Relaxed surfaces of In2O3 (Pnma)

Miller indices refer to the conventional cell with roughly a = 5.8 Å, b = 3.2 Å, c = 12.7 Å. A slab's termination, or an adsorbate's site, needn't be the most stable one. Unless it was free, the lattice is the bulk crystal's, which may come from another functional.

A (001) slab (8 In and 12 O atoms), relaxed in RPBE with the first 8 atoms held:
20
Lattice="3.2909 0 0 0 5.9608 0 0 0 26.256" pbc="T T F"
In 2.468 4.625 10.699
O 2.468 2.86 11.975
O 0.823 5.334 12.14
In 0.823 1.556 12.257
In 2.468 4.404 13.998
O 2.468 0.627 14.115
O 0.823 3.101 14.281
In 0.823 1.336 15.557
O 2.468 5.551 7.133
O 0.823 2.291 7.207
In 0.823 4.341 7.419
In 2.468 1.418 8.415
O 0.823 4.038 9.519
O 0.823 0.986 9.81
O 2.468 4.975 16.446
O 2.468 1.923 16.737
In 0.823 4.543 17.841
In 2.468 1.619 18.837
O 2.468 3.67 19.049
O 0.823 0.41 19.123

A (001) slab with H added as an adsorbate (1 H, 16 In and 24 O atoms), relaxed in RPBE with the first 28 atoms held:
41
Lattice="-6.5819 0 0 -3.2909 -5.9608 0 0 0 26.256" pbc="T T F"
O -4.114 -0.41 5.883
O -0.823 -0.41 5.883
O -5.759 -3.67 5.957
O -2.468 -3.67 5.957
In -5.759 -1.619 6.169
In -2.468 -1.619 6.169
In -7.405 -4.543 7.165
In -4.114 -4.543 7.165
O -5.759 -1.923 8.269
O -2.468 -1.923 8.269
O -9.05 -4.975 8.56
O -5.759 -4.975 8.56
In -4.114 -1.336 9.449
In -0.823 -1.336 9.449
O -7.405 -3.101 10.725
O -4.114 -3.101 10.725
O -5.759 -0.627 10.89
O -2.468 -0.627 10.89
In -5.759 -4.404 11.007
In -2.468 -4.404 11.007
In -7.405 -1.556 12.748
In -4.114 -1.556 12.748
O -7.405 -5.334 12.865
O -4.114 -5.334 12.865
O -5.759 -2.86 13.031
O -2.468 -2.86 13.031
In -9.05 -4.625 14.307
In -5.759 -4.625 14.307
O -5.912 -0.675 15.506
O -4.153 -3.82 15.646
O -2.617 -0.502 15.558
O -7.386 -3.813 15.686
In -4.256 -1.63 16.591
In -1.002 -1.606 16.627
In -6.037 -4.823 17.341
In -2.73 -4.6 17.43
O -2.627 -2.532 17.713
O -5.909 -2.664 17.881
O -7.719 -5.829 18.022
O -4.327 -5.795 18.033
H -5.856 -2.366 18.808

A (001) slab with H added as an adsorbate (1 H, 16 In and 24 O atoms), relaxed in RPBE with the first 28 atoms held:
41
Lattice="-6.5819 0 0 -3.2909 -5.9608 0 0 0 26.256" pbc="T T F"
O -4.114 -0.41 5.883
O -0.823 -0.41 5.883
O -5.759 -3.67 5.957
O -2.468 -3.67 5.957
In -5.759 -1.619 6.169
In -2.468 -1.619 6.169
In -7.405 -4.543 7.165
In -4.114 -4.543 7.165
O -5.759 -1.923 8.269
O -2.468 -1.923 8.269
O -9.05 -4.975 8.56
O -5.759 -4.975 8.56
In -4.114 -1.336 9.449
In -0.823 -1.336 9.449
O -7.405 -3.101 10.725
O -4.114 -3.101 10.725
O -5.759 -0.627 10.89
O -2.468 -0.627 10.89
In -5.759 -4.404 11.007
In -2.468 -4.404 11.007
In -7.405 -1.556 12.748
In -4.114 -1.556 12.748
O -7.405 -5.334 12.865
O -4.114 -5.334 12.865
O -5.759 -2.86 13.031
O -2.468 -2.86 13.031
In -9.05 -4.625 14.307
In -5.759 -4.625 14.307
O -0.832 -1.288 15.394
O -4.124 -1.315 15.526
H -0.828 -0.293 15.478
O -7.404 -4.229 15.569
O -4.113 -4.604 15.668
In -5.717 -1.71 16.915
In -2.531 -1.706 16.917
In -7.412 -4.632 17.655
In -4.12 -4.665 17.875
O -7.416 -2.574 17.965
O -9.03 -5.839 18.108
O -5.793 -5.838 18.11
O -4.125 -2.642 18.106

A (001) slab (16 In and 24 O atoms), relaxed in RPBE with the first 28 atoms held:
40
Lattice="-6.5819 0 0 -3.2909 -5.9608 0 0 0 26.256" pbc="T T F"
O -4.114 -0.41 5.883
O -0.823 -0.41 5.883
O -5.759 -3.67 5.957
O -2.468 -3.67 5.957
In -5.759 -1.619 6.169
In -2.468 -1.619 6.169
In -7.405 -4.543 7.165
In -4.114 -4.543 7.165
O -5.759 -1.923 8.269
O -2.468 -1.923 8.269
O -9.05 -4.975 8.56
O -5.759 -4.975 8.56
In -4.114 -1.336 9.449
In -0.823 -1.336 9.449
O -7.405 -3.101 10.725
O -4.114 -3.101 10.725
O -5.759 -0.627 10.89
O -2.468 -0.627 10.89
In -5.759 -4.404 11.007
In -2.468 -4.404 11.007
In -7.405 -1.556 12.748
In -4.114 -1.556 12.748
O -7.405 -5.334 12.865
O -4.114 -5.334 12.865
O -5.759 -2.86 13.031
O -2.468 -2.86 13.031
In -9.05 -4.625 14.307
In -5.759 -4.625 14.307
O -6.023 -0.654 15.24
O -2.732 -0.654 15.237
O -7.416 -3.789 15.518
O -4.128 -3.793 15.52
In -4.428 -1.424 16.566
In -1.137 -1.423 16.565
In -6.33 -4.377 17.421
In -3.041 -4.377 17.425
O -6.077 -2.34 17.649
O -2.786 -2.339 17.648
O -7.964 -5.562 17.874
O -4.673 -5.564 17.88

A (001) slab (16 In and 24 O atoms), relaxed in r2SCAN with the first 16 atoms held:
40
Lattice="-6.3245 0 0 -3.1623 -5.7326 0 0 0 26.0217" pbc="T T F"
In -5.534 -1.707 9.325
In -2.372 -1.707 9.325
O -8.696 -5.629 10.556
O -5.534 -5.629 10.556
O -7.115 -2.179 10.887
O -3.953 -2.179 10.887
In -7.115 -4.361 11.062
In -3.953 -4.361 11.062
In -5.534 -1.372 12.463
In -2.372 -1.372 12.463
O -5.534 -3.553 12.638
O -2.372 -3.553 12.638
O -3.953 -0.104 12.969
O -0.791 -0.104 12.969
In -7.115 -4.026 14.2
In -3.953 -4.026 14.2
O -6.582 -2.727 5.868
O -3.42 -2.726 5.864
O -8.407 -5.268 6.066
O -5.246 -5.268 6.066
In -4.989 -1.521 6.231
In -1.827 -1.521 6.232
In -6.816 -4.445 7.215
In -3.654 -4.444 7.213
O -3.921 -0.901 8.114
O -0.759 -0.901 8.114
O -5.247 -3.622 8.498
O -2.086 -3.621 8.497
O -7.408 -2.111 15.024
O -4.246 -2.111 15.024
O -8.729 -4.832 15.409
O -5.567 -4.832 15.409
In -5.84 -1.288 16.309
In -2.678 -1.289 16.31
In -7.669 -4.213 17.295
In -4.507 -4.213 17.295
O -4.249 -0.465 17.458
O -1.087 -0.466 17.458
O -6.076 -3.006 17.656
O -2.914 -3.007 17.658

A (001) slab (16 In and 24 O atoms), relaxed in r2SCAN with the first 14 atoms held:
40
Lattice="-6.3245 0 0 -3.1623 -5.7326 0 0 0 26.0217" pbc="T T F"
O -6.582 -2.727 5.868
O -3.42 -2.726 5.864
O -8.407 -5.268 6.066
O -5.246 -5.268 6.066
In -4.989 -1.521 6.231
In -1.827 -1.521 6.232
In -6.816 -4.445 7.215
In -3.654 -4.444 7.213
O -3.921 -0.901 8.114
O -0.759 -0.901 8.114
O -5.247 -3.622 8.498
O -2.086 -3.621 8.497
In -5.534 -1.707 9.325
In -2.372 -1.707 9.325
O -5.561 -0.03 10.711
O -2.399 -0.03 10.711
O -7.096 -2.42 10.883
O -3.934 -2.419 10.883
In -7.148 -4.514 11.282
In -3.986 -4.514 11.28
In -5.55 -1.602 12.455
In -2.388 -1.602 12.456
O -5.569 -3.694 12.863
O -2.406 -3.694 12.863
O -3.972 -0.363 13.029
O -0.81 -0.362 13.028
In -7.141 -4.428 14.431
In -3.979 -4.428 14.43
O -7.321 -2.544 15.337
O -4.159 -2.545 15.339
O -8.731 -5.245 15.602
O -5.569 -5.245 15.602
In -5.755 -1.697 16.56
In -2.592 -1.697 16.56
In -7.54 -4.59 17.514
In -4.377 -4.589 17.511
O -4.168 -0.84 17.679
O -1.006 -0.839 17.679
O -5.946 -3.405 17.922
O -2.783 -3.405 17.923

A (001) slab with H2O added as an adsorbate (2 H, 16 In and 25 O atoms), relaxed in r2SCAN with the first 14 atoms held:
43
Lattice="-6.3245 0 0 -3.1623 -5.7326 0 0 0 26.0217" pbc="T T F"
O -6.582 -2.727 5.868
O -3.42 -2.726 5.864
O -8.407 -5.268 6.066
O -5.246 -5.268 6.066
In -4.989 -1.521 6.231
In -1.827 -1.521 6.232
In -6.816 -4.445 7.215
In -3.654 -4.444 7.213
O -3.921 -0.901 8.114
O -0.759 -0.901 8.114
O -5.247 -3.622 8.498
O -2.086 -3.621 8.497
In -5.534 -1.707 9.325
In -2.372 -1.707 9.325
O -5.518 -0.022 10.718
O -2.434 -0.029 10.718
O -7.077 -2.43 10.887
O -3.913 -2.428 10.875
In -3.985 -4.526 11.157
In -7.139 -4.51 11.451
In -5.545 -1.601 12.439
In -2.385 -1.603 12.443
O -5.519 -3.681 12.883
O -2.361 -3.676 12.908
O -0.804 -0.366 12.948
O -3.965 -0.393 13.122
In -3.957 -4.452 14.302
In -7.124 -4.477 14.687
O -7.124 -2.514 15.39
O -8.806 -5.322 15.58
O -5.438 -5.316 15.585
O -3.966 -2.749 15.621
In -5.574 -1.661 16.631
In -2.343 -1.67 16.656
In -3.983 -4.487 17.225
O -3.956 -0.778 17.694
O -0.785 -0.738 17.782
O -2.433 -3.383 18.038
O -5.527 -3.388 18.071
In -7.147 -4.552 18.227
H -4.503 -0.8 19.605
O -7.769 -5.711 20.135
H -8.72 -5.635 20.286

A (001) slab with H2O added as an adsorbate (2 H, 16 In and 25 O atoms), relaxed in r2SCAN with the first 14 atoms held:
43
Lattice="-6.3245 0 0 -3.1623 -5.7326 0 0 0 26.0217" pbc="T T F"
O -6.582 -2.727 5.868
O -3.42 -2.726 5.864
O -8.407 -5.268 6.066
O -5.246 -5.268 6.066
In -4.989 -1.521 6.231
In -1.827 -1.521 6.232
In -6.816 -4.445 7.215
In -3.654 -4.444 7.213
O -3.921 -0.901 8.114
O -0.759 -0.901 8.114
O -5.247 -3.622 8.498
O -2.086 -3.621 8.497
In -5.534 -1.707 9.325
In -2.372 -1.707 9.325
O -5.528 -0.021 10.715
O -2.447 -0.027 10.713
O -7.088 -2.428 10.889
O -3.921 -2.422 10.87
In -3.997 -4.521 11.139
In -7.151 -4.509 11.449
In -5.564 -1.596 12.443
In -2.399 -1.599 12.448
O -5.527 -3.677 12.872
O -2.385 -3.676 12.901
O -0.82 -0.349 12.935
O -3.982 -0.383 13.123
In -3.98 -4.433 14.283
In -7.149 -4.468 14.692
O -7.146 -2.464 15.236
O -3.988 -2.658 15.548
O -8.836 -5.319 15.572
O -5.458 -5.319 15.563
In -5.62 -1.653 16.534
In -2.355 -1.653 16.531
In -3.994 -4.519 17.242
O -0.827 -0.783 17.705
O -3.985 -0.654 17.782
O -5.547 -3.342 17.911
O -2.451 -3.332 17.924
H -3.981 -1.17 18.607
In -7.159 -4.301 18.679
O -7.078 -5.173 20.47
H -7.688 -4.797 21.11

A (001) slab (8 In and 12 O atoms), relaxed in r2SCAN with the first 10 atoms held:
20
Lattice="3.1623 0 0 0 5.7326 0 0 0 26.0217" pbc="T T F"
O 0.791 3.216 5.912
O 2.372 0.716 5.986
In 2.372 4.434 6.166
In 0.791 1.475 7.22
O 2.372 4.861 8.213
O 2.372 2.133 8.574
In 0.791 4.026 9.323
O 0.791 0.104 10.554
O 2.372 3.553 10.885
In 2.372 1.372 11.06
In 0.791 4.357 12.497
O 0.791 2.218 12.68
O 2.372 5.62 12.938
In 2.372 1.664 14.197
O 0.791 3.607 14.972
O 0.791 0.855 15.315
In 2.372 4.236 16.326
In 0.791 1.28 17.367
O 2.372 2.496 17.624
O 0.791 5.003 17.558

A (001) slab with H added as an adsorbate (1 H, 16 In and 24 O atoms), relaxed in r2SCAN with the first 20 atoms held:
41
Lattice="-6.3245 0 0 -3.1623 -5.7326 0 0 0 26.0217" pbc="T T F"
O -5.534 -2.516 5.912
O -2.372 -2.516 5.912
O -7.115 -5.016 5.986
O -3.953 -5.016 5.986
In -3.953 -1.299 6.166
In -0.791 -1.299 6.166
In -5.534 -4.257 7.22
In -2.372 -4.257 7.22
O -3.953 -0.872 8.213
O -0.791 -0.872 8.213
O -7.115 -3.6 8.574
O -3.953 -3.6 8.574
In -5.534 -1.707 9.323
In -2.372 -1.707 9.323
O -8.696 -5.629 10.554
O -5.534 -5.629 10.554
O -7.115 -2.179 10.885
O -3.953 -2.179 10.885
In -7.115 -4.361 11.06
In -3.953 -4.361 11.06
In -5.531 -1.345 12.37
In -2.377 -1.345 12.369
O -5.561 -3.405 12.93
O -2.363 -3.405 12.926
O -3.955 -0.107 13.011
O -0.793 -0.106 12.96
In -7.128 -4.115 14.34
In -3.964 -4.135 14.259
O -3.973 -2.388 15.546
O -8.767 -4.917 15.636
O -5.489 -4.919 15.644
O -7.14 -2.321 15.595
In -5.53 -1.26 16.548
In -2.42 -1.258 16.558
In -3.984 -3.95 17.251
In -7.149 -4.066 17.4
O -3.979 -0.35 17.657
O -0.807 -0.295 17.815
O -5.578 -2.92 18
O -2.392 -2.919 18.003
H -0.792 -0.626 18.723

A (001) slab (16 In and 24 O atoms), relaxed in r2SCAN with the first 20 atoms held:
40
Lattice="-6.3245 0 0 -3.1623 -5.7326 0 0 0 26.0217" pbc="T T F"
O -5.534 -2.516 5.912
O -2.372 -2.516 5.912
O -7.115 -5.016 5.986
O -3.953 -5.016 5.986
In -3.953 -1.299 6.166
In -0.791 -1.299 6.166
In -5.534 -4.257 7.22
In -2.372 -4.257 7.22
O -3.953 -0.872 8.213
O -0.791 -0.872 8.213
O -7.115 -3.6 8.574
O -3.953 -3.6 8.574
In -5.534 -1.707 9.323
In -2.372 -1.707 9.323
O -8.696 -5.629 10.554
O -5.534 -5.629 10.554
O -7.115 -2.179 10.885
O -3.953 -2.179 10.885
In -7.115 -4.361 11.06
In -3.953 -4.361 11.06
In -5.551 -1.397 12.456
In -2.389 -1.396 12.456
O -5.49 -3.498 12.734
O -2.328 -3.498 12.734
O -3.964 -0.12 12.899
O -0.801 -0.12 12.899
In -7.068 -4.167 14.248
In -3.905 -4.167 14.25
O -6.854 -2.236 15.092
O -3.692 -2.236 15.092
O -8.637 -4.978 15.445
O -5.475 -4.979 15.444
In -5.259 -1.432 16.364
In -2.097 -1.432 16.364
In -3.442 -4.35 17.341
In -6.604 -4.349 17.338
O -3.687 -0.597 17.509
O -0.524 -0.598 17.508
O -5.036 -3.148 17.713
O -1.874 -3.148 17.713

A (001) slab (16 In and 24 O atoms), relaxed in HSE06+D4 with the first 20 atoms held:
40
Lattice="-6.3245 0 0 -3.1623 -5.7326 0 0 0 26.0217" pbc="T T F"
O -5.534 -2.516 5.912
O -2.372 -2.516 5.912
O -7.115 -5.016 5.986
O -3.953 -5.016 5.986
In -3.953 -1.299 6.166
In -0.791 -1.299 6.166
In -5.534 -4.257 7.22
In -2.372 -4.257 7.22
O -3.953 -0.872 8.213
O -0.791 -0.872 8.213
O -7.115 -3.6 8.574
O -3.953 -3.6 8.574
In -5.534 -1.707 9.323
In -2.372 -1.707 9.323
O -8.696 -5.629 10.554
O -5.534 -5.629 10.554
O -7.115 -2.179 10.885
O -3.953 -2.179 10.885
In -7.115 -4.361 11.06
In -3.953 -4.361 11.06
In -5.552 -1.393 12.434
In -2.39 -1.393 12.434
O -5.481 -3.493 12.705
O -2.319 -3.493 12.705
O -3.964 -0.131 12.878
O -0.801 -0.131 12.879
In -7.058 -4.167 14.2
In -3.896 -4.167 14.201
O -6.822 -2.239 15.028
O -3.66 -2.239 15.028
O -8.628 -4.976 15.374
O -5.466 -4.977 15.373
In -5.224 -1.444 16.287
In -2.062 -1.445 16.287
In -6.547 -4.364 17.261
In -3.385 -4.365 17.264
O -3.652 -0.601 17.413
O -0.49 -0.602 17.413
O -4.98 -3.173 17.614
O -1.817 -3.174 17.614

A (001) slab with H added as an adsorbate (1 H, 16 In and 24 O atoms), relaxed in HSE06+D4 with the first 20 atoms held:
41
Lattice="-6.3245 0 0 -3.1623 -5.7326 0 0 0 26.0217" pbc="T T F"
O -5.534 -2.516 5.912
O -2.372 -2.516 5.912
O -7.115 -5.016 5.986
O -3.953 -5.016 5.986
In -3.953 -1.299 6.166
In -0.791 -1.299 6.166
In -5.534 -4.257 7.22
In -2.372 -4.257 7.22
O -3.953 -0.872 8.213
O -0.791 -0.872 8.213
O -7.115 -3.6 8.574
O -3.953 -3.6 8.574
In -5.534 -1.707 9.323
In -2.372 -1.707 9.323
O -8.696 -5.629 10.554
O -5.534 -5.629 10.554
O -7.115 -2.179 10.885
O -3.953 -2.179 10.885
In -7.115 -4.361 11.06
In -3.953 -4.361 11.06
In -5.53 -1.347 12.349
In -2.376 -1.347 12.349
O -5.552 -3.409 12.892
O -2.355 -3.409 12.893
O -0.791 -0.124 12.941
O -3.953 -0.126 12.996
In -3.954 -4.143 14.207
In -7.115 -4.118 14.29
O -3.953 -2.393 15.478
O -7.116 -2.306 15.509
O -8.753 -4.919 15.572
O -5.478 -4.918 15.574
In -5.51 -1.267 16.461
In -2.397 -1.268 16.465
In -3.954 -3.954 17.172
In -7.116 -4.084 17.333
O -3.954 -0.361 17.555
O -0.79 -0.296 17.724
O -5.551 -2.934 17.9
O -2.357 -2.937 17.903
H -0.787 -0.63 18.627

A (110) slab (32 In and 48 O atoms), relaxed in r2SCAN+rVV10 with the first 32 atoms held:
80
Lattice="6.5062 0 0 0 12.9884 0 0 0 26.0245" pbc="T T F"
In 4.067 0.679 10.918
In 0.921 12.31 10.978
In 4.392 10.542 11.098
O 4.66 2.896 11.246
O 1.502 7.351 11.298
O 5.274 7.726 11.585
O 2.207 1.232 11.687
O 5.979 0.857 11.974
O 2.821 9.39 12.026
In 3.089 4.048 12.174
In 0.054 5.815 12.295
In 3.414 7.173 12.354
In 0.38 8.941 12.474
O 0.648 3.598 12.622
O 3.996 12.132 12.675
O 1.262 11.756 12.961
O 4.7 5.262 13.064
O 1.966 5.637 13.35
O 5.314 10.093 13.402
In 5.582 2.446 13.55
In 2.548 0.679 13.671
In 5.908 12.31 13.73
In 2.873 10.542 13.85
O 3.141 2.896 13.998
O 6.489 7.351 14.051
O 3.755 7.726 14.337
O 0.688 1.232 14.44
O 4.46 0.857 14.726
O 1.302 9.39 14.778
In 1.57 4.048 14.926
In 5.041 5.815 15.047
In 1.895 7.173 15.106
O 1.296 0.532 7.036
O 4.635 12.161 7.279
O 6.049 2.979 7.919
In 5.644 0.915 7.964
In 1.778 2.322 8
In 2.625 12.203 8.019
O 1.311 10.476 8.051
O 2.662 4.131 8.244
In 5.82 10.8 8.369
O 0.279 7.385 8.703
O 3.002 7.364 8.787
O 3.745 1.51 8.854
In 4.562 3.806 9.242
O 4.361 9.602 9.198
In 1.683 5.785 9.292
O 0.717 1.142 9.477
In 4.924 7.563 9.471
In 1.694 8.869 9.486
O 5.494 12.17 9.996
O 2.799 11.928 10.09
O 0.083 4.71 10.22
O 3.406 5.293 10.544
O 0.305 10.055 10.695
In 0.408 2.543 10.908
In 5.554 9.037 15.116
O 5.657 3.561 15.329
O 2.556 11.787 15.481
O 5.879 11.205 15.805
O 3.163 5.434 15.934
O 0.468 5.676 16.028
In 4.268 2.375 16.539
O 5.245 7.636 16.548
In 1.038 1.069 16.554
In 4.279 12.28 16.733
O 1.601 3.107 16.827
In 1.4 10.3 16.782
O 2.96 0.87 17.238
O 2.217 8.004 17.171
O 5.683 0.89 17.322
In 0.142 4.306 17.655
O 3.3 10.625 17.78
O 4.651 3.982 17.973
In 3.337 5.709 18.005
In 4.184 8.816 18.025
In 0.318 7.409 18.061
O 6.419 9.473 18.105
O 1.327 5.667 18.745
O 4.666 7.026 18.988

A (110) slab (48 In and 72 O atoms), relaxed in r2SCAN+rVV10 with the first 44 atoms held:
120
Lattice="6.5062 0 0 0 12.9884 0 0 0 30.9565" pbc="T T F"
O 3.996 12.132 12.388
O 1.262 11.756 12.675
O 4.7 5.262 12.777
O 1.966 5.637 13.064
O 5.314 10.093 13.116
In 5.582 2.446 13.264
In 2.548 0.679 13.384
In 5.908 12.31 13.444
In 2.873 10.542 13.564
O 3.141 2.896 13.712
O 6.489 7.351 13.764
O 3.755 7.726 14.051
O 0.688 1.232 14.153
O 4.46 0.857 14.44
O 1.302 9.39 14.492
In 1.57 4.048 14.64
In 5.041 5.815 14.761
In 1.895 7.173 14.82
In 5.367 8.941 14.94
O 5.635 3.598 15.088
O 2.477 12.132 15.141
O 6.249 11.756 15.427
O 3.182 5.262 15.529
O 0.447 5.637 15.816
O 3.795 10.093 15.868
In 4.064 2.446 16.016
In 1.029 0.679 16.137
In 4.389 12.31 16.196
In 1.354 10.542 16.316
O 1.623 2.896 16.464
O 4.971 7.351 16.517
O 2.236 7.726 16.803
O 5.675 1.232 16.906
O 2.941 0.857 17.192
O 6.289 9.39 17.244
In 0.051 4.048 17.392
In 3.522 5.815 17.513
In 0.376 7.173 17.572
In 3.848 8.941 17.693
O 4.116 3.598 17.841
O 0.958 12.132 17.893
O 4.73 11.756 18.179
O 1.663 5.262 18.282
O 5.435 5.637 18.568
O 1.444 0.896 6.844
O 4.88 12.153 6.883
O 1.484 11.023 7.499
In 5.919 0.894 7.553
In 2.93 12.463 7.622
In 2.142 2.587 7.764
O 0.043 8.825 7.985
O 2.939 4.369 8.1
O 2.914 7.328 8.217
In 2.074 9.166 8.156
In 5.924 10.819 8.197
O 3.851 1.384 8.278
O 5.974 6.018 8.33
O 0.1 2.664 8.519
O 4.052 9.78 8.773
In 4.969 7.754 8.856
In 1.625 5.922 9.114
In 4.854 4.483 9.17
O 6.081 12.803 9.321
O 3.035 12.055 9.783
O 0.435 4.604 10.272
In 4.153 0.805 10.42
O 3.379 5.587 10.448
O 6.374 10.48 10.453
In 0.43 2.54 10.667
O 4.541 2.995 10.707
In 1.103 12.268 10.676
In 4.232 10.38 10.881
O 1.191 7.267 10.956
O 4.943 8.123 10.961
O 2.135 1.302 11.148
O 5.86 0.966 11.72
O 2.553 9.4 11.809
In 3.126 4.111 11.964
In 0.112 5.752 12.047
In 3.29 7.245 11.96
In 0.322 8.97 11.983
O 0.664 3.567 12.602
O 2.26 10.062 18.354
In 2.812 12.246 18.91
In 6.14 0.751 18.996
In 2.603 2.476 18.974
In 6.304 10.605 18.993
O 0.371 2.906 19.147
O 3.57 7.46 19.236
O 0.789 7.796 19.808
O 1.733 0.772 20.001
O 4.488 1.629 19.995
In 5.199 3.886 20.075
O 4.89 9.489 20.25
In 1.821 5.774 20.28
In 2.495 9.034 20.29
O 3.056 3.986 20.503
In 5.277 7.299 20.536
O 6.052 12.081 20.508
O 2.489 11.098 20.684
O 6.396 5.561 21.173
O 3.35 6.309 21.636
In 4.576 10.977 21.787
In 1.299 12.416 21.843
In 4.462 1.26 22.1
O 5.379 3.286 22.184
O 2.824 9.159 22.437
O 3.457 12.512 22.626
O 0.01 0.833 22.74
O 5.58 7.879 22.678
In 0.85 2.672 22.8
In 3.506 4.325 22.759
O 6.491 10.863 22.857
O 2.881 2.331 22.972
In 0.782 9.081 23.192
In 6.501 5.969 23.335
In 3.511 7.388 23.404
O 1.44 4.529 23.457
O 4.551 5.659 24.074
O 1.48 7.39 24.113

A (110) slab (48 In and 72 O atoms), relaxed in r2SCAN+rVV10 with the first 44 atoms held:
120
Lattice="6.5062 0 0 0 12.9884 0 0 0 31.5292" pbc="T T F"
O 3.996 12.132 12.675
O 1.262 11.756 12.961
O 4.7 5.262 13.064
O 1.966 5.637 13.35
O 5.314 10.093 13.402
In 5.582 2.446 13.55
In 2.548 0.679 13.671
In 5.908 12.31 13.73
In 2.873 10.542 13.85
O 3.141 2.896 13.998
O 6.489 7.351 14.051
O 3.755 7.726 14.337
O 0.688 1.232 14.44
O 4.46 0.857 14.726
O 1.302 9.39 14.778
In 1.57 4.048 14.926
In 5.041 5.815 15.047
In 1.895 7.173 15.106
In 5.367 8.941 15.227
O 5.635 3.598 15.375
O 2.477 12.132 15.427
O 6.249 11.756 15.713
O 3.182 5.262 15.816
O 0.447 5.637 16.102
O 3.795 10.093 16.155
In 4.064 2.446 16.303
In 1.029 0.679 16.423
In 4.389 12.31 16.482
In 1.354 10.542 16.603
O 1.623 2.896 16.751
O 4.971 7.351 16.803
O 2.236 7.726 17.09
O 5.675 1.232 17.192
O 2.941 0.857 17.478
O 6.289 9.39 17.531
In 0.051 4.048 17.679
In 3.522 5.815 17.799
In 0.376 7.173 17.858
In 3.848 8.941 17.979
O 4.116 3.598 18.127
O 0.958 12.132 18.179
O 4.73 11.756 18.466
O 1.663 5.262 18.568
O 5.435 5.637 18.855
O 1.218 0.646 7.016
O 4.719 12.127 7.36
In 5.63 0.984 7.808
O 5.979 3.05 7.843
O 1.361 10.617 7.862
In 1.712 2.409 7.999
In 2.659 12.338 7.957
O 2.656 4.179 8.228
O 0.368 7.396 8.538
In 5.906 10.836 8.56
O 3.631 1.363 8.656
O 3.123 7.317 8.7
In 1.863 8.935 9.108
In 4.576 3.967 9.187
O 4.243 9.676 9.238
In 1.71 5.845 9.316
In 5.042 7.691 9.368
O 0.583 1.232 9.497
O 2.733 12.042 10.078
O 0.082 4.711 10.183
O 5.488 12.121 10.205
O 0.427 9.866 10.366
O 3.359 5.253 10.581
In 4.068 0.762 10.764
In 0.381 2.658 10.958
O 4.635 2.856 11.009
In 0.929 12.563 11.008
In 4.104 10.653 11.125
O 1.444 7.223 11.264
O 5.225 7.577 11.432
O 2.241 1.423 11.666
O 5.905 0.927 12.086
O 2.734 9.36 12.101
In 0.065 5.819 12.198
In 3.161 4.037 12.253
In 3.355 7.156 12.311
In 0.385 8.933 12.312
O 0.592 3.667 12.762
O 2.332 10.161 18.767
In 6.075 0.662 19.219
In 2.539 2.439 19.217
In 6.27 10.531 19.276
In 2.859 12.314 19.331
O 0.19 2.865 19.428
O 3.525 7.421 19.443
O 0.683 7.918 19.863
O 4.206 1.083 20.097
O 1.481 0.728 20.266
In 5.326 4.159 20.404
In 1.995 6.069 20.521
O 4.796 9.351 20.52
In 2.543 9.152 20.572
In 5.362 7.257 20.765
O 6.072 11.747 20.948
O 2.498 3.372 21.163
O 3.942 5.626 21.324
O 2.842 11.205 21.346
O 0.191 5.548 21.451
O 2.342 7.726 22.032
In 4.388 1.197 22.161
In 1.214 12.339 22.213
O 5.188 3.182 22.291
In 4.854 10.461 22.342
In 1.061 2.441 22.421
O 6.308 0.823 22.829
O 5.8 7.857 22.873
O 2.556 0.902 22.991
In 3.525 4.342 22.969
O 0.268 10.673 23.301
In 1.212 8.903 23.53
In 0.265 5.844 23.572
O 1.563 4.123 23.667
In 3.8 7.479 23.721
O 3.452 9.545 23.686
O 4.711 5.633 24.169
O 1.706 7.14 24.513
